Relaxed structures: NiSn with Zn on 1 of 10 Ni sites

The cell and atoms relaxed within their starting symmetry. The learned potential PET-MAD chose the sites of any additives.

The crystal (Ni9Sn10Zn), relaxed in r2SCAN:
{"group": "P-1", "cell": {"a": 6.418, "b": 6.91, "c": 8.543, "alpha": 66.3, "beta": 88.65, "gamma": 89.91}, "sites": [["Ni", "1a", 0, 0, 0], ["Ni", "2i", 0.0967, 0.2985, 0.4004], ["Ni", "2i", 0.2119, 0.6014, 0.8025], ["Ni", "2i", 0.2983, 0.8978, 0.2002], ["Ni", "2i", 0.4002, 0.2059, 0.5978], ["Sn", "2i", 0.0521, 0.9829, 0.7002], ["Sn", "2i", 0.1283, 0.6185, 0.1059], ["Sn", "2i", 0.2487, 0.5841, 0.4996], ["Sn", "2i", 0.3445, 0.2027, 0.8962], ["Sn", "2i", 0.4438, 0.1667, 0.3128], ["Zn", "1e", 0.5, 0.5, 0]]}
